Relaxed crystal structures

Rb5YO4 (Pbca), relaxed in r2SCAN:
{"group": "Pbca", "cell": {"a": 12.529, "b": 12.307, "c": 12.876}, "sites": [["Y", "8c", 0.1531, 0.1085, 0.1332], ["O", "8c", 0.2459, 0.0056, 0.0292], ["O", "8c", 0.0369, 0.2159, 0.0604], ["O", "8c", 0.0673, -0.0002, 0.2352], ["O", "8c", 0.2434, 0.2105, 0.2375], ["Rb", "8c", 0.1148, 0.1379, 0.406], ["Rb", "8c", 0.3786, 0.0752, 0.3607], ["Rb", "8c", 0.1205, 0.394, 0.1701], ["Rb", "8c", 0.3949, 0.3212, 0.1125], ["Rb", "8c", 0.3453, 0.3551, 0.3809]]}
